Relaxed structures from a DFT study of P on Ge's site at the perfect screw dislocation in Ge (Fd-3m)

They can include metastable forms and reference structures, such as a clean host or a free molecule. Learned potentials proposed many of the starting structures, and made any amorphous part.

The defect in the dipole's cell (Ge575P, charge -1), relaxed in r2SCAN:
576
Lattice="21.2816 -19.7002 2.0054 20.7081 19.7002 -2.014 0 0 16.0607" pbc="T T T"
Ge 30.175 10.245 -1.009
Ge 27.842 9.469 -0.779
Ge 13.867 6.909 -0.656
Ge 13.87 9.369 -0.721
Ge 25.524 6.193 -0.567
Ge 16.188 10.212 -0.58
Ge 23.178 10.285 -0.568
Ge 25.49 13.587 -0.609
Ge 18.556 6.139 -0.486
Ge 20.871 6.984 -0.478
Ge 20.859 9.443 -0.522
Ge 16.183 12.673 -0.543
Ge 23.169 12.747 -0.514
Ge 18.5 13.512 -0.469
Ge 18.589 3.682 -0.34
Ge 18.472 15.971 -0.331
Ge 20.779 16.825 -0.31
Ge 20.712 19.281 -0.053
Ge 16.452 0.38 -0.029
Ge 40.8 0.405 0.009
P 30.165 0.665 0.027
Ge 14.194 -0.474 0.052
Ge 5.84 0.473 0.088
Ge 25.796 -3.612 0.419
Ge 14.118 -2.939 0.375
Ge 5.715 2.922 0.375
Ge 36.053 3.62 0.39
Ge 33.732 2.754 0.514
Ge 28.136 -2.76 0.577
Ge 8.048 3.674 0.63
Ge 11.828 -6.299 0.745
Ge 11.839 -3.878 0.668
Ge 8.047 6.154 0.734
Ge 30.457 -6.952 0.885
Ge 31.352 6.947 0.867
Ge 31.359 9.412 0.943
Ge 30.462 -9.423 0.958
Ge 10.36 9.428 1.014
Ge 9.474 -6.993 1.081
Ge 10.361 6.959 1.093
Ge 32.764 -6.126 1.231
Ge 29.017 3.772 1.249
Ge 29.012 6.209 1.185
Ge 12.694 10.209 1.235
Ge 32.738 -3.633 1.35
Ge 26.68 10.283 1.279
Ge 26.677 12.752 1.345
Ge 7.066 -2.777 1.438
Ge 12.755 2.8 1.407
Ge 15.052 6.108 1.399
Ge 17.362 9.405 1.443
Ge 24.352 9.469 1.421
Ge 22.044 6.168 1.536
Ge 17.372 6.945 1.493
Ge 24.361 7.009 1.455
Ge 19.68 10.245 1.485
Ge 19.668 12.704 1.531
Ge 15.008 13.495 1.45
Ge 21.983 13.547 1.518
Ge 4.752 -3.644 1.562
Ge 35.086 -2.925 1.594
Ge 26.716 2.913 1.582
Ge 15.073 3.646 1.552
Ge 10.757 -0.569 1.676
Ge 19.766 2.858 1.702
Ge 22.073 3.708 1.675
Ge 21.95 16.005 1.663
Ge 34.916 -0.481 1.892
Ge 17.547 -0.452 2.04
Ge 24.461 -0.382 1.989
Ge 2.288 0.44 1.989
Ge 12.974 0.37 1.966
Ge 19.849 0.404 1.986
Ge 37.256 0.373 1.99
Ge 26.75 0.463 1.975
Ge 6.977 -0.341 2.116
Ge 20.035 -16.839 2.275
Ge 22.342 -15.983 2.297
Ge 22.255 -3.689 2.307
Ge 17.599 -2.91 2.28
Ge 22.321 -13.523 2.433
Ge 19.962 -6.997 2.44
Ge 15.291 -3.757 2.384
Ge 24.564 -2.831 2.358
Ge 37.238 2.823 2.35
Ge 4.543 3.743 2.388
Ge 17.65 -12.767 2.473
Ge 24.636 -12.68 2.511
Ge 17.648 -10.304 2.526
Ge 24.638 -10.217 2.546
Ge 19.967 -9.458 2.484
Ge 15.301 -6.215 2.523
Ge 22.277 -6.148 2.453
Ge 15.328 -13.612 2.562
Ge 26.964 -6.906 2.629
Ge 10.627 -2.896 2.614
Ge 12.983 -9.507 2.731
Ge 26.954 -9.368 2.688
Ge 12.989 -7.054 2.739
Ge 29.333 -3.611 2.732
Ge 32.507 3.588 2.653
Ge 29.296 -6.092 2.83
Ge 9.201 3.008 2.764
Ge 32.532 6.066 2.794
Ge 30.101 0.349 2.913
Ge 9.106 0.597 3.049
Ge 30.178 10.251 3.009
Ge 33.972 -7.033 3.235
Ge 8.301 -6.135 3.161
Ge 30.18 2.808 3.155
Ge 11.55 6.118 3.171
Ge 8.317 -3.659 3.282
Ge 11.553 3.646 3.316
Ge 27.858 6.983 3.258
Ge 13.864 9.402 3.295
Ge 27.851 9.451 3.255
Ge 31.632 -2.827 3.417
Ge 13.874 6.936 3.362
Ge 16.189 10.219 3.434
Ge 23.173 10.277 3.444
Ge 25.485 13.575 3.392
Ge 18.547 6.132 3.525
Ge 25.528 6.192 3.457
Ge 20.864 6.977 3.532
Ge 20.854 9.437 3.49
Ge 16.179 12.678 3.467
Ge 23.165 12.738 3.496
Ge 18.495 13.52 3.545
Ge 36.269 -3.746 3.597
Ge 3.546 -2.838 3.631
Ge 16.265 2.819 3.619
Ge 25.547 3.736 3.588
Ge 38.58 -2.907 3.698
Ge 23.242 2.892 3.705
Ge 18.578 3.671 3.669
Ge 18.469 15.98 3.684
Ge 20.776 16.828 3.707
Ge 38.515 -0.449 3.935
Ge 3.381 -0.393 3.984
Ge 21.028 -0.419 4.016
Ge 28.009 -0.317 4.022
Ge 16.313 0.372 3.991
Ge 23.319 0.436 3.979
Ge 40.822 0.403 3.988
Ge 20.694 19.283 3.983
Ge 13.993 -0.49 4.101
Ge 33.909 0.344 4.059
Ge 5.639 0.459 4.066
Ge 23.52 -16.806 4.276
Ge 18.848 -16.031 4.315
Ge 18.771 -3.731 4.304
Ge 21.078 -2.875 4.281
Ge 18.791 -6.19 4.44
Ge 25.75 -3.648 4.436
Ge 14.114 -2.94 4.389
Ge 5.712 2.923 4.39
Ge 36.053 3.639 4.426
Ge 18.827 -13.57 4.459
Ge 25.808 -13.499 4.521
Ge 21.144 -12.723 4.45
Ge 21.139 -10.262 4.494
Ge 23.457 -9.419 4.538
Ge 16.476 -7.034 4.517
Ge 23.452 -6.958 4.488
Ge 31.688 -0.537 4.498
Ge 14.151 -12.807 4.62
Ge 16.474 -9.496 4.55
Ge 25.768 -6.111 4.589
Ge 11.782 -3.693 4.643
Ge 28.05 -2.765 4.578
Ge 33.738 2.783 4.565
Ge 28.129 -12.682 4.696
Ge 14.159 -10.347 4.688
Ge 28.131 -10.224 4.712
Ge 11.782 -6.174 4.746
Ge 7.992 3.861 4.685
Ge 8.002 6.281 4.764
Ge 30.47 -6.976 4.9
Ge 31.35 6.926 4.868
Ge 30.459 -9.438 4.97
Ge 10.366 9.431 5.031
Ge 31.355 9.397 4.953
Ge 9.468 -6.98 5.105
Ge 10.357 6.97 5.102
Ge 32.827 -6.294 5.243
Ge 29.04 6.101 5.218
Ge 32.838 -3.877 5.322
Ge 29.054 3.611 5.27
Ge 12.7 10.202 5.285
Ge 26.665 10.301 5.283
Ge 7.075 -2.818 5.419
Ge 15.049 6.095 5.412
Ge 24.345 9.469 5.435
Ge 26.661 12.76 5.358
Ge 12.764 2.762 5.453
Ge 22.036 6.171 5.549
Ge 17.37 6.939 5.509
Ge 24.351 7.01 5.467
Ge 17.362 9.401 5.456
Ge 19.681 10.245 5.497
Ge 19.672 12.706 5.541
Ge 15.02 13.484 5.477
Ge 21.989 13.552 5.529
Ge 4.757 -3.663 5.563
Ge 35.111 -2.937 5.621
Ge 26.711 2.9 5.602
Ge 15.081 3.626 5.57
Ge 9.073 0.551 5.691
Ge 19.755 2.859 5.713
Ge 22.061 3.712 5.685
Ge 21.96 16.013 5.674
Ge 35.181 -0.473 5.948
Ge 17.545 -0.456 6
Ge 6.857 -0.388 5.98
Ge 24.464 -0.394 6.039
Ge 19.831 0.403 5.967
Ge 37.439 0.374 6.017
Ge 26.76 0.452 5.96
Ge 12.857 0.326 6.129
Ge 2.287 0.438 6.052
Ge 20.038 -16.843 6.281
Ge 22.346 -15.994 6.305
Ge 22.245 -3.692 6.329
Ge 17.591 -2.911 6.285
Ge 22.324 -13.534 6.445
Ge 15.286 -3.762 6.402
Ge 24.553 -2.841 6.381
Ge 37.272 2.819 6.357
Ge 4.54 3.741 6.4
Ge 17.652 -12.759 6.492
Ge 24.64 -12.691 6.526
Ge 17.648 -10.299 6.544
Ge 19.966 -9.456 6.502
Ge 19.958 -6.997 6.46
Ge 15.301 -6.221 6.529
Ge 22.273 -6.151 6.471
Ge 15.335 -13.602 6.592
Ge 24.632 -10.232 6.56
Ge 26.952 -6.951 6.633
Ge 9.202 2.875 6.631
Ge 12.975 -9.507 6.714
Ge 26.958 -9.416 6.697
Ge 12.98 -7.044 6.702
Ge 29.274 -3.666 6.693
Ge 32.504 3.617 6.695
Ge 29.278 -6.134 6.835
Ge 10.629 -3.023 6.776
Ge 32.522 6.095 6.818
Ge 30.173 10.244 7.016
Ge 10.728 -0.613 7.062
Ge 31.782 -0.64 7.068
Ge 8.28 -6.132 7.183
Ge 11.529 6.111 7.181
Ge 27.836 7.015 7.221
Ge 27.84 9.468 7.242
Ge 33.985 -7.047 7.305
Ge 8.278 -3.662 7.329
Ge 31.634 -3.052 7.262
Ge 30.186 2.845 7.328
Ge 11.513 3.637 7.3
Ge 13.873 9.363 7.316
Ge 13.869 6.905 7.377
Ge 25.488 13.591 7.414
Ge 18.554 6.14 7.542
Ge 25.52 6.195 7.465
Ge 20.868 6.985 7.549
Ge 20.857 9.445 7.506
Ge 16.191 10.206 7.452
Ge 23.175 10.288 7.459
Ge 16.19 12.666 7.487
Ge 23.167 12.749 7.514
Ge 36.289 -3.759 7.613
Ge 3.566 -2.838 7.635
Ge 16.281 2.828 7.645
Ge 25.535 3.738 7.596
Ge 18.504 13.51 7.563
Ge 38.591 -2.91 7.726
Ge 23.226 2.892 7.712
Ge 18.586 3.682 7.688
Ge 18.481 15.968 7.702
Ge 20.786 16.824 7.722
Ge 33.891 0.313 7.943
Ge 38.548 -0.456 8.004
Ge 3.518 -0.39 8.006
Ge 20.96 -0.421 8.028
Ge 16.455 0.381 7.998
Ge 23.249 0.436 7.979
Ge 40.824 0.406 8.032
Ge 20.721 19.28 7.979
Ge 14.195 -0.474 8.08
Ge 27.845 -0.393 8.052
Ge 5.837 0.472 8.116
Ge 23.513 -16.804 8.3
Ge 18.868 -16.021 8.327
Ge 18.755 -3.727 8.318
Ge 21.059 -2.876 8.296
Ge 30.07 0.536 8.326
Ge 25.748 -3.664 8.447
Ge 14.119 -2.938 8.404
Ge 5.714 2.922 8.404
Ge 36.072 3.624 8.427
Ge 18.838 -13.564 8.471
Ge 25.809 -13.501 8.545
Ge 21.152 -12.72 8.461
Ge 21.143 -10.262 8.507
Ge 16.465 -7.033 8.535
Ge 23.452 -6.96 8.502
Ge 18.779 -6.187 8.456
Ge 33.76 2.755 8.548
Ge 14.144 -12.783 8.639
Ge 16.471 -9.493 8.567
Ge 23.46 -9.419 8.551
Ge 25.772 -6.125 8.597
Ge 28.066 -2.82 8.597
Ge 14.144 -10.314 8.702
Ge 11.839 -3.878 8.697
Ge 8.047 3.672 8.661
Ge 28.123 -12.664 8.764
Ge 28.127 -10.211 8.758
Ge 11.828 -6.299 8.774
Ge 8.046 6.152 8.765
Ge 30.468 -6.974 8.911
Ge 31.349 6.965 8.892
Ge 30.464 -9.439 8.988
Ge 10.362 9.421 9.048
Ge 31.359 9.426 8.973
Ge 9.474 -6.993 9.109
Ge 10.361 6.954 9.126
Ge 28.994 6.272 9.219
Ge 32.794 -6.2 9.268
Ge 28.985 3.85 9.268
Ge 12.699 10.193 9.281
Ge 26.674 10.297 9.296
Ge 32.795 -3.737 9.362
Ge 12.755 2.8 9.438
Ge 15.052 6.108 9.434
Ge 24.349 9.476 9.449
Ge 26.674 12.762 9.368
Ge 7.066 -2.776 9.468
Ge 17.373 6.944 9.525
Ge 24.353 7.017 9.48
Ge 17.363 9.403 9.477
Ge 19.681 10.245 9.517
Ge 15.018 13.481 9.486
Ge 4.75 -3.641 9.589
Ge 35.117 -2.944 9.625
Ge 26.705 2.921 9.607
Ge 15.073 3.646 9.584
Ge 22.038 6.172 9.566
Ge 19.67 12.704 9.564
Ge 21.984 13.548 9.55
Ge 10.758 -0.568 9.704
Ge 19.758 2.86 9.733
Ge 22.063 3.713 9.702
Ge 21.951 16.005 9.698
Ge 35.053 -0.492 9.929
Ge 24.378 -0.393 10.032
Ge 2.294 0.44 10.021
Ge 12.975 0.371 9.996
Ge 19.832 0.406 10.028
Ge 37.35 0.373 10.027
Ge 26.638 0.46 9.961
Ge 17.535 -0.452 10.077
Ge 6.975 -0.341 10.145
Ge 20.042 -16.838 10.301
Ge 22.347 -15.982 10.326
Ge 22.237 -3.696 10.339
Ge 17.596 -2.909 10.313
Ge 15.289 -3.755 10.416
Ge 24.542 -2.84 10.384
Ge 37.265 2.823 10.379
Ge 4.544 3.743 10.419
Ge 22.322 -13.523 10.463
Ge 17.657 -12.764 10.504
Ge 24.636 -12.682 10.541
Ge 19.966 -9.459 10.514
Ge 19.957 -6.999 10.471
Ge 22.271 -6.154 10.483
Ge 15.337 -13.608 10.594
Ge 17.649 -10.303 10.557
Ge 24.635 -10.221 10.576
Ge 15.302 -6.213 10.554
Ge 10.628 -2.894 10.643
Ge 26.952 -9.377 10.718
Ge 26.958 -6.919 10.654
Ge 29.311 -3.651 10.726
Ge 32.552 3.645 10.672
Ge 12.985 -9.5 10.761
Ge 12.989 -7.049 10.769
Ge 29.296 -6.123 10.85
Ge 9.201 3.007 10.795
Ge 32.545 6.113 10.822
Ge 30.091 0.606 10.927
Ge 30.175 10.265 11.038
Ge 9.105 0.596 11.078
Ge 8.301 -6.131 11.188
Ge 30.194 3.016 11.189
Ge 11.55 6.116 11.206
Ge 33.985 -7.055 11.286
Ge 8.318 -3.657 11.312
Ge 11.553 3.644 11.349
Ge 27.834 7.042 11.278
Ge 13.865 9.399 11.34
Ge 27.839 9.493 11.28
Ge 31.636 -2.914 11.356
Ge 13.874 6.933 11.401
Ge 25.486 13.575 11.423
Ge 25.52 6.206 11.481
Ge 20.855 9.437 11.522
Ge 16.191 10.216 11.47
Ge 23.173 10.28 11.475
Ge 16.182 12.674 11.507
Ge 23.166 12.739 11.528
Ge 36.285 -3.762 11.629
Ge 25.534 3.749 11.605
Ge 18.546 6.133 11.559
Ge 20.863 6.978 11.564
Ge 18.497 13.518 11.582
Ge 38.591 -2.912 11.733
Ge 3.547 -2.838 11.663
Ge 16.265 2.819 11.652
Ge 23.232 2.898 11.731
Ge 18.577 3.673 11.702
Ge 18.468 15.978 11.723
Ge 20.775 16.828 11.743
Ge 27.979 -0.326 11.91
Ge 38.552 -0.454 11.985
Ge 3.381 -0.393 12.018
Ge 16.308 0.373 12.029
Ge 23.301 0.446 12.03
Ge 33.997 0.368 12.022
Ge 40.847 0.403 12.032
Ge 20.697 19.281 12.03
Ge 13.989 -0.489 12.135
Ge 21.016 -0.416 12.06
Ge 5.639 0.459 12.099
Ge 31.777 -0.581 12.211
Ge 23.522 -16.805 12.307
Ge 18.867 -16.025 12.346
Ge 18.77 -3.728 12.338
Ge 21.077 -2.871 12.316
Ge 14.115 -2.938 12.421
Ge 5.713 2.923 12.422
Ge 36.074 3.645 12.448
Ge 18.836 -13.564 12.49
Ge 21.152 -12.716 12.482
Ge 21.144 -10.255 12.525
Ge 16.479 -7.027 12.549
Ge 23.458 -6.948 12.517
Ge 18.794 -6.186 12.473
Ge 25.75 -3.631 12.457
Ge 25.809 -13.499 12.553
Ge 14.167 -12.786 12.649
Ge 16.481 -9.487 12.581
Ge 23.463 -9.411 12.568
Ge 25.778 -6.1 12.614
Ge 28.067 -2.766 12.574
Ge 33.758 2.794 12.577
Ge 28.13 -12.682 12.728
Ge 14.166 -10.331 12.718
Ge 28.131 -10.223 12.744
Ge 11.782 -3.688 12.674
Ge 7.992 3.862 12.717
Ge 11.783 -6.168 12.776
Ge 8.002 6.283 12.796
Ge 30.468 -6.976 12.93
Ge 31.357 6.956 12.898
Ge 30.46 -9.439 13.001
Ge 31.358 9.42 12.982
Ge 9.468 -6.97 13.135
Ge 10.356 6.975 13.134
Ge 10.363 9.438 13.064
Ge 29.028 6.194 13.231
Ge 32.817 -6.272 13.27
Ge 32.817 -3.845 13.349
Ge 29.021 3.737 13.271
Ge 12.691 10.225 13.319
Ge 26.663 10.308 13.323
Ge 15.051 6.092 13.447
Ge 26.66 12.765 13.395
Ge 7.076 -2.817 13.451
Ge 12.765 2.761 13.486
Ge 17.371 6.938 13.543
Ge 24.35 7.013 13.499
Ge 17.364 9.401 13.491
Ge 24.345 9.471 13.467
Ge 19.683 10.244 13.53
Ge 15.011 13.492 13.508
Ge 4.758 -3.664 13.595
Ge 35.108 -2.938 13.634
Ge 26.712 2.938 13.611
Ge 15.081 3.624 13.604
Ge 22.036 6.172 13.581
Ge 19.674 12.705 13.575
Ge 21.991 13.551 13.563
Ge 9.074 0.551 13.721
Ge 19.756 2.86 13.745
Ge 22.062 3.714 13.718
Ge 21.96 16.011 13.708
Ge 26.868 0.495 13.945
Ge 17.545 -0.455 14.037
Ge 35.17 -0.479 13.965
Ge 6.858 -0.388 14.012
Ge 24.541 -0.369 14.046
Ge 19.83 0.405 14.01
Ge 37.432 0.375 14.044
Ge 2.29 0.437 14.092
Ge 12.854 0.325 14.163
Ge 20.047 -16.842 14.316
Ge 22.353 -15.991 14.339
Ge 17.592 -2.909 14.318
Ge 15.287 -3.759 14.434
Ge 22.263 -3.677 14.359
Ge 24.578 -2.816 14.413
Ge 37.272 2.821 14.389
Ge 4.541 3.743 14.432
Ge 22.329 -13.53 14.477
Ge 17.66 -12.753 14.522
Ge 19.973 -9.447 14.533
Ge 19.968 -6.987 14.491
Ge 22.286 -6.138 14.502
Ge 15.341 -13.595 14.62
Ge 24.643 -12.685 14.558
Ge 17.654 -10.292 14.574
Ge 24.636 -10.225 14.591
Ge 15.303 -6.217 14.56
Ge 12.98 -9.495 14.744
Ge 26.961 -9.407 14.728
Ge 12.982 -7.035 14.733
Ge 26.955 -6.94 14.663
Ge 29.266 -3.65 14.707
Ge 9.203 2.875 14.662
Ge 32.506 3.616 14.701
Ge 10.629 -3.022 14.808
Ge 31.669 -0.539 14.795
Ge 32.517 6.095 14.842
Ge 29.276 -6.121 14.86
Ge 10.726 -0.613 15.096
Ge 8.28 -6.13 15.216
Ge 30.161 2.872 15.248
Ge 11.529 6.113 15.211
Ge 33.967 -7.014 15.343
Ge 31.593 -2.949 15.252
Ge 11.513 3.638 15.331
Ge 27.841 7.016 15.272
Ge 8.279 -3.66 15.361
Ge 36.267 -3.75 15.646
Ge 25.545 3.737 15.632
Ge 3.567 -2.841 15.669
Ge 16.284 2.826 15.677
Ge 23.236 2.894 15.74
Ge 38.574 -2.906 15.758
Ge 33.792 0.328 15.887
Ge 38.511 -0.453 16.047
Ge 3.522 -0.392 16.041
Ge 21.001 -0.416 16.05
Ge 23.308 0.439 16.002
Ge 27.993 -0.301 16.058
Ge 23.515 -16.804 16.334
Ge 18.765 -3.723 16.348
Ge 21.073 -2.871 16.326
Ge 18.869 -16.019 16.358
Ge 18.841 -13.56 16.502
Ge 21.156 -12.713 16.492
Ge 21.151 -10.252 16.538
Ge 23.472 -6.937 16.534
Ge 18.785 -6.184 16.486
Ge 25.811 -13.498 16.577
Ge 16.472 -9.491 16.597
Ge 23.47 -9.402 16.582
Ge 16.469 -7.03 16.565
Ge 25.797 -6.088 16.629
Ge 14.142 -12.783 16.665
Ge 14.144 -10.313 16.73
Ge 28.124 -12.659 16.795
Ge 28.128 -10.204 16.79
